Relaxed structures from a DFT study of OH adsorbed on amorphous Al2O3 with 7.2 OH per nm²

They can include metastable forms and reference structures, such as a clean host or a free molecule. Learned potentials proposed many of the starting structures, and made any amorphous part.

A slab (Al36H15O62, net moment 1 μB), relaxed in r2SCAN+rVV10 with the first 52 atoms held:
113
Lattice="10.3634 0 0 -0.0736 10.699 0 0 0 29" pbc="T T F"
H 0.559 4.656 5
H 9.607 0.713 5.199
H 5.632 10.403 5.731
O 0.467 5.129 5.829
O 9.748 10.666 5.761
H 9.216 6.821 6.071
O 5.081 10.394 6.52
H 5.85 3.325 6.611
H 1.074 0.032 6.696
O 8.667 6.339 6.703
O 9.895 2.857 6.856
O 7.309 9.059 6.923
O 7.394 1.112 7.008
O 5.21 2.731 7.013
O 2.407 3.369 7.13
Al 9.449 4.684 7.081
Al 1.776 5.05 7.104
O 2.843 6.349 7.106
Al 8.641 10.293 7.097
O 1.708 0.529 7.281
Al 1.059 2.227 7.485
Al 5.694 1.061 7.626
O 7.882 4.029 7.639
O 9.609 8.793 7.656
Al 8.473 2.212 7.85
Al 5.698 9.097 7.78
Al 8.071 7.673 7.858
O 3.776 9.044 8.201
Al 3.864 3.176 8.336
O 0.419 4.942 8.326
O 9.387 0.712 8.424
Al 3.141 7.388 8.432
O 4.031 1.361 8.509
O 6.329 7.542 8.528
Al 2.936 10.63 8.5
O 5.972 10.427 8.972
Al 6.879 4.149 9.114
O 0.801 2.328 9.245
O 5.134 4.168 9.174
Al 10.305 8.272 9.16
O 1.593 7.613 9.329
O 9.011 7.104 9.36
O 7.605 2.534 9.503
O 2.728 4.054 9.619
Al 0.226 0.58 9.739
O 4.096 6.629 9.674
Al 0.954 4.024 9.782
O 1.936 10.629 9.955
O 7.274 5.504 10.122
Al 5.875 6.843 10.183
O 9.971 9.604 10.252
Al 4.009 4.947 10.604
Al 5.89 10.124 10.645
Al 8.888 5.945 10.726
O 10.049 4.549 10.955
Al 8.032 1.809 11.078
Al 1.98 7.268 11.084
O 9.756 1.331 11.204
O 6.364 8.444 11.194
O 4.391 10.531 11.509
O 6.902 0.554 11.566
O 2.483 5.654 11.569
O 5.226 5.971 11.627
O 4.521 3.544 11.734
O 0.26 7.424 11.658
Al 2.551 10.396 11.685
Al 10.094 9.129 11.899
O 2.732 8.535 12.057
O 7.66 3.116 12.177
O 2.307 1.431 12.317
O 8.6 5.936 12.543
O 0.881 10.229 12.532
Al 0.402 1.21 12.705
Al 6.02 3.287 12.726
Al 3.494 2.591 12.82
Al 9.623 4.366 12.82
Al 7.067 8.499 12.875
O 8.811 8.64 12.959
Al 5.328 0.217 13.064
Al 2.259 5.357 13.312
Al 5.124 6.182 13.333
O 0.291 2.914 13.355
Al 9.951 7.028 13.447
O 5.073 1.905 13.482
O 0.541 5.499 13.53
H 1.228 3.257 13.653
O 2.636 3.743 13.788
O 6.009 4.704 13.82
O 6.483 7.161 13.823
O 6.618 9.992 13.787
O 9.387 0.923 13.899
O 3.485 6.577 13.878
Al 2.83 8.336 13.931
O 3.871 9.985 13.919
O 0.985 8.041 14.156
Al 7.626 5.651 14.313
O 8.644 4.119 14.365
Al 8.055 10.64 14.645
Al 9.186 2.498 14.862
H 3.87 10.029 14.894
O 8.926 6.795 14.957
H 0.872 8.245 15.093
O 7.624 1.538 15.407
H 8.652 7.638 15.376
O 2.969 8.6 15.7
O 8.501 9.431 15.806
O 6.642 5.369 15.895
H 6.79 4.472 16.227
H 7.23 1.615 16.277
O 10.096 2.443 16.317
H 3.218 7.869 16.264
H 0.374 3.118 16.53
H 9.066 9.688 16.537

A slab (Al36H15O62, net moment 1 μB), relaxed in r2SCAN+rVV10 with the first 52 atoms held:
113
Lattice="10.3634 0 0 -0.0736 10.699 0 0 0 29" pbc="T T F"
H 0.559 4.656 5
H 9.607 0.713 5.199
H 5.632 10.403 5.731
O 0.467 5.129 5.829
O 9.748 10.666 5.761
H 9.216 6.821 6.071
O 5.081 10.394 6.52
H 5.85 3.325 6.611
H 1.074 0.032 6.696
O 8.667 6.339 6.703
O 9.895 2.857 6.856
O 7.309 9.059 6.923
O 7.394 1.112 7.008
O 5.21 2.731 7.013
O 2.407 3.369 7.13
Al 9.449 4.684 7.081
Al 1.776 5.05 7.104
O 2.843 6.349 7.106
Al 8.641 10.293 7.097
O 1.708 0.529 7.281
Al 1.059 2.227 7.485
Al 5.694 1.061 7.626
O 7.882 4.029 7.639
O 9.609 8.793 7.656
Al 8.473 2.212 7.85
Al 5.698 9.097 7.78
Al 8.071 7.673 7.858
O 3.776 9.044 8.201
Al 3.864 3.176 8.336
O 0.419 4.942 8.326
O 9.387 0.712 8.424
Al 3.141 7.388 8.432
O 4.031 1.361 8.509
O 6.329 7.542 8.528
Al 2.936 10.63 8.5
O 5.972 10.427 8.972
Al 6.879 4.149 9.114
O 0.801 2.328 9.245
O 5.134 4.168 9.174
Al 10.305 8.272 9.16
O 1.593 7.613 9.329
O 9.011 7.104 9.36
O 7.605 2.534 9.503
O 2.728 4.054 9.619
Al 0.226 0.58 9.739
O 4.096 6.629 9.674
Al 0.954 4.024 9.782
O 1.936 10.629 9.955
O 7.274 5.504 10.122
Al 5.875 6.843 10.183
O 9.971 9.604 10.252
Al 4.009 4.947 10.604
Al 8.887 5.948 10.706
Al 5.905 10.126 10.652
O 10.034 4.528 10.93
Al 8.043 1.813 11.081
Al 1.984 7.259 11.078
O 9.758 1.329 11.211
O 6.372 8.441 11.203
O 4.399 10.529 11.514
O 6.908 0.578 11.564
O 2.457 5.636 11.563
O 5.226 5.971 11.619
O 0.265 7.42 11.649
Al 2.558 10.377 11.683
O 4.519 3.55 11.76
Al 10.088 9.112 11.9
O 2.745 8.52 12.051
O 7.691 3.132 12.23
O 2.304 1.418 12.324
O 8.615 5.948 12.488
O 0.89 10.206 12.517
Al 0.421 1.186 12.698
Al 3.49 2.581 12.828
Al 6.008 3.336 12.791
Al 9.593 4.386 12.764
Al 7.05 8.441 12.895
O 8.798 8.64 12.971
Al 5.313 0.205 13.079
O 0.229 2.902 13.345
Al 2.232 5.339 13.307
Al 5.123 6.12 13.326
Al 9.908 6.996 13.425
O 5.073 1.9 13.498
O 0.506 5.462 13.532
H 1.185 3.252 13.634
O 2.568 3.708 13.777
O 6.61 9.967 13.771
O 9.445 0.846 13.926
O 5.983 4.682 13.911
O 3.47 6.538 13.866
O 6.442 7.137 13.888
Al 2.824 8.299 13.92
O 3.856 9.975 13.919
O 0.971 8 14.135
O 8.54 4.063 14.313
Al 7.464 5.621 14.576
Al 8.066 10.573 14.625
Al 9.191 2.434 14.805
O 8.909 6.755 14.938
H 3.842 10.004 14.895
H 0.853 8.216 15.07
O 7.676 1.498 15.363
H 8.669 7.6 15.377
O 2.955 8.572 15.686
O 8.493 9.366 15.797
H 6.99 1.794 15.962
O 10.102 2.681 16.245
H 0.563 3.169 16.244
H 3.218 7.845 16.25
O 7.043 5.312 16.284
H 8.88 9.635 16.631
H 7.707 5.602 16.916

A slab (Al36H15O62, net moment 1 μB), relaxed in r2SCAN+rVV10 with the first 52 atoms held:
113
Lattice="10.3634 0 0 -0.0736 10.699 0 0 0 29" pbc="T T F"
H 0.559 4.656 5
H 9.607 0.713 5.199
H 5.632 10.403 5.731
O 0.467 5.129 5.829
O 9.748 10.666 5.761
H 9.216 6.821 6.071
O 5.081 10.394 6.52
H 5.85 3.325 6.611
H 1.074 0.032 6.696
O 8.667 6.339 6.703
O 9.895 2.857 6.856
O 7.309 9.059 6.923
O 7.394 1.112 7.008
O 5.21 2.731 7.013
O 2.407 3.369 7.13
Al 9.449 4.684 7.081
Al 1.776 5.05 7.104
O 2.843 6.349 7.106
Al 8.641 10.293 7.097
O 1.708 0.529 7.281
Al 1.059 2.227 7.485
Al 5.694 1.061 7.626
O 7.882 4.029 7.639
O 9.609 8.793 7.656
Al 8.473 2.212 7.85
Al 5.698 9.097 7.78
Al 8.071 7.673 7.858
O 3.776 9.044 8.201
Al 3.864 3.176 8.336
O 0.419 4.942 8.326
O 9.387 0.712 8.424
Al 3.141 7.388 8.432
O 4.031 1.361 8.509
O 6.329 7.542 8.528
Al 2.936 10.63 8.5
O 5.972 10.427 8.972
Al 6.879 4.149 9.114
O 0.801 2.328 9.245
O 5.134 4.168 9.174
Al 10.305 8.272 9.16
O 1.593 7.613 9.329
O 9.011 7.104 9.36
O 7.605 2.534 9.503
O 2.728 4.054 9.619
Al 0.226 0.58 9.739
O 4.096 6.629 9.674
Al 0.954 4.024 9.782
O 1.936 10.629 9.955
O 7.274 5.504 10.122
Al 5.875 6.843 10.183
O 9.971 9.604 10.252
Al 4.009 4.947 10.604
Al 8.887 5.947 10.707
Al 5.904 10.125 10.652
O 10.035 4.529 10.931
Al 8.042 1.813 11.081
Al 1.985 7.259 11.078
O 9.757 1.329 11.211
O 6.373 8.441 11.204
O 4.398 10.53 11.512
O 6.905 0.578 11.566
O 2.457 5.636 11.564
O 5.227 5.971 11.618
O 0.266 7.42 11.65
Al 2.559 10.377 11.683
O 4.519 3.551 11.759
Al 10.089 9.113 11.9
O 2.745 8.52 12.05
O 7.689 3.132 12.229
O 2.304 1.419 12.322
O 8.615 5.947 12.49
O 0.89 10.207 12.518
Al 0.421 1.187 12.697
Al 3.491 2.581 12.827
Al 6.008 3.337 12.79
Al 9.597 4.386 12.765
Al 7.051 8.443 12.895
O 8.8 8.641 12.97
Al 5.317 0.207 13.076
O 0.232 2.902 13.344
Al 2.235 5.339 13.307
Al 5.125 6.121 13.326
Al 9.911 6.997 13.425
O 5.074 1.901 13.497
O 0.508 5.463 13.533
H 1.189 3.252 13.633
O 2.569 3.708 13.777
O 6.613 9.969 13.772
O 9.445 0.847 13.926
O 5.985 4.683 13.909
O 3.472 6.54 13.866
O 6.445 7.138 13.887
Al 2.826 8.3 13.919
O 3.859 9.975 13.918
O 0.973 8.002 14.135
O 8.541 4.062 14.311
Al 7.469 5.622 14.568
Al 8.068 10.574 14.627
Al 9.194 2.434 14.806
O 8.912 6.756 14.937
H 3.847 10.005 14.893
H 0.856 8.216 15.07
O 7.679 1.499 15.365
H 8.671 7.601 15.376
O 2.957 8.573 15.686
O 8.498 9.366 15.796
H 6.998 1.794 15.971
O 10.108 2.681 16.244
H 0.566 3.172 16.242
H 3.22 7.847 16.25
O 7.054 5.307 16.279
H 8.887 9.634 16.629
H 7.725 5.593 16.906

A slab (Al36H15O62, net moment 1 μB), relaxed in r2SCAN+rVV10 with the first 52 atoms held:
113
Lattice="10.3634 0 0 -0.0736 10.699 0 0 0 29" pbc="T T F"
H 0.559 4.656 5
H 9.607 0.713 5.199
H 5.632 10.403 5.731
O 0.467 5.129 5.829
O 9.748 10.666 5.761
H 9.216 6.821 6.071
O 5.081 10.394 6.52
H 5.85 3.325 6.611
H 1.074 0.032 6.696
O 8.667 6.339 6.703
O 9.895 2.857 6.856
O 7.309 9.059 6.923
O 7.394 1.112 7.008
O 5.21 2.731 7.013
O 2.407 3.369 7.13
Al 9.449 4.684 7.081
Al 1.776 5.05 7.104
O 2.843 6.349 7.106
Al 8.641 10.293 7.097
O 1.708 0.529 7.281
Al 1.059 2.227 7.485
Al 5.694 1.061 7.626
O 7.882 4.029 7.639
O 9.609 8.793 7.656
Al 8.473 2.212 7.85
Al 5.698 9.097 7.78
Al 8.071 7.673 7.858
O 3.776 9.044 8.201
Al 3.864 3.176 8.336
O 0.419 4.942 8.326
O 9.387 0.712 8.424
Al 3.141 7.388 8.432
O 4.031 1.361 8.509
O 6.329 7.542 8.528
Al 2.936 10.63 8.5
O 5.972 10.427 8.972
Al 6.879 4.149 9.114
O 0.801 2.328 9.245
O 5.134 4.168 9.174
Al 10.305 8.272 9.16
O 1.593 7.613 9.329
O 9.011 7.104 9.36
O 7.605 2.534 9.503
O 2.728 4.054 9.619
Al 0.226 0.58 9.739
O 4.096 6.629 9.674
Al 0.954 4.024 9.782
O 1.936 10.629 9.955
O 7.274 5.504 10.122
Al 5.875 6.843 10.183
O 9.971 9.604 10.252
Al 4.009 4.947 10.604
Al 5.891 10.119 10.643
Al 8.888 5.95 10.727
O 10.049 4.556 10.953
Al 8.026 1.812 11.081
Al 1.975 7.27 11.086
O 9.749 1.326 11.207
O 6.365 8.44 11.201
O 4.39 10.527 11.501
O 6.893 0.556 11.57
O 2.487 5.657 11.568
O 5.227 5.974 11.624
O 4.52 3.55 11.74
O 0.254 7.423 11.651
Al 2.551 10.399 11.688
Al 10.095 9.129 11.9
O 2.729 8.535 12.062
O 7.65 3.12 12.177
O 2.31 1.431 12.32
O 8.597 5.943 12.542
O 0.88 10.232 12.532
Al 0.4 1.213 12.709
Al 6.017 3.297 12.739
Al 3.493 2.593 12.825
Al 9.63 4.376 12.817
Al 7.065 8.495 12.886
Al 5.337 0.224 13.048
O 8.81 8.641 12.962
O 0.294 2.926 13.323
Al 2.262 5.356 13.311
Al 5.118 6.19 13.325
Al 9.941 7.03 13.447
O 5.073 1.907 13.486
O 0.546 5.513 13.528
H 1.219 3.259 13.646
O 2.645 3.75 13.794
O 6.002 4.717 13.832
O 6.468 7.167 13.847
O 6.617 9.993 13.786
O 9.403 0.927 13.922
O 3.481 6.583 13.88
Al 2.826 8.347 13.941
O 3.873 9.993 13.91
O 0.969 8.058 14.154
Al 7.622 5.63 14.34
O 8.658 4.129 14.357
Al 8.046 10.657 14.645
Al 9.174 2.511 14.873
H 3.864 10.092 14.878
O 8.919 6.797 14.959
H 0.749 8.47 14.998
O 7.612 1.561 15.36
H 8.654 7.641 15.379
O 3.013 8.63 15.692
O 8.512 9.438 15.795
H 6.98 1.803 16.037
O 6.752 5.286 15.967
H 6.068 5.925 16.215
O 10.165 2.44 16.271
H 2.807 7.938 16.317
H 0.276 3.212 16.574
H 8.954 9.72 16.597

A slab (Al36H15O62, net moment 1 μB), relaxed in r2SCAN+rVV10 with the first 52 atoms held:
113
Lattice="10.3634 0 0 -0.0736 10.699 0 0 0 29" pbc="T T F"
H 0.559 4.656 5
H 9.607 0.713 5.199
H 5.632 10.403 5.731
O 0.467 5.129 5.829
O 9.748 10.666 5.761
H 9.216 6.821 6.071
O 5.081 10.394 6.52
H 5.85 3.325 6.611
H 1.074 0.032 6.696
O 8.667 6.339 6.703
O 9.895 2.857 6.856
O 7.309 9.059 6.923
O 7.394 1.112 7.008
O 5.21 2.731 7.013
O 2.407 3.369 7.13
Al 9.449 4.684 7.081
Al 1.776 5.05 7.104
O 2.843 6.349 7.106
Al 8.641 10.293 7.097
O 1.708 0.529 7.281
Al 1.059 2.227 7.485
Al 5.694 1.061 7.626
O 7.882 4.029 7.639
O 9.609 8.793 7.656
Al 8.473 2.212 7.85
Al 5.698 9.097 7.78
Al 8.071 7.673 7.858
O 3.776 9.044 8.201
Al 3.864 3.176 8.336
O 0.419 4.942 8.326
O 9.387 0.712 8.424
Al 3.141 7.388 8.432
O 4.031 1.361 8.509
O 6.329 7.542 8.528
Al 2.936 10.63 8.5
O 5.972 10.427 8.972
Al 6.879 4.149 9.114
O 0.801 2.328 9.245
O 5.134 4.168 9.174
Al 10.305 8.272 9.16
O 1.593 7.613 9.329
O 9.011 7.104 9.36
O 7.605 2.534 9.503
O 2.728 4.054 9.619
Al 0.226 0.58 9.739
O 4.096 6.629 9.674
Al 0.954 4.024 9.782
O 1.936 10.629 9.955
O 7.274 5.504 10.122
Al 5.875 6.843 10.183
O 9.971 9.604 10.252
Al 4.009 4.947 10.604
Al 5.936 10.117 10.634
Al 8.89 5.945 10.701
O 10.047 4.557 10.948
Al 8.075 1.821 11.106
Al 1.956 7.239 11.054
O 6.399 8.452 11.195
O 9.79 1.297 11.27
O 4.419 10.553 11.453
O 6.899 0.573 11.589
O 2.474 5.647 11.579
O 5.232 5.987 11.63
O 0.241 7.421 11.658
Al 2.575 10.416 11.669
O 4.524 3.575 11.762
Al 10.102 9.149 11.9
O 2.716 8.52 11.95
O 2.341 1.463 12.213
O 7.664 3.139 12.197
O 8.591 5.935 12.513
O 0.932 10.189 12.558
Al 3.482 2.607 12.837
Al 6.017 3.367 12.761
Al 9.642 4.359 12.795
Al 0.521 1.171 12.884
Al 7.068 8.518 12.881
Al 5.389 0.282 13.001
O 8.821 8.636 12.974
O 0.273 2.933 13.349
Al 2.256 5.39 13.328
Al 5.109 6.174 13.331
Al 9.948 7.04 13.446
O 5.091 1.939 13.501
O 0.526 5.51 13.527
O 3.861 9.944 13.602
H 1.183 3.284 13.684
O 2.648 3.785 13.802
O 6.479 7.167 13.822
Al 2.813 8.416 13.791
O 6.597 9.997 13.795
O 9.33 0.929 13.927
O 6.033 4.739 13.915
O 3.476 6.656 13.887
Al 7.626 5.654 14.097
O 0.998 8.008 14.171
O 8.631 4.163 14.372
O 1.564 1.059 14.732
Al 7.997 10.669 14.67
Al 9.09 2.516 14.814
O 8.85 6.759 14.943
H 1.955 0.218 15.023
H 0.84 8.336 15.063
H 8.565 7.607 15.341
O 7.552 1.582 15.384
H 1.045 1.463 15.474
O 2.82 9.113 15.478
H 6.713 1.897 15.721
O 8.44 9.438 15.815
H 3.662 9.263 15.913
O 10.176 2.405 16.184
H 0.141 3.214 16.578
H 8.863 9.688 16.637
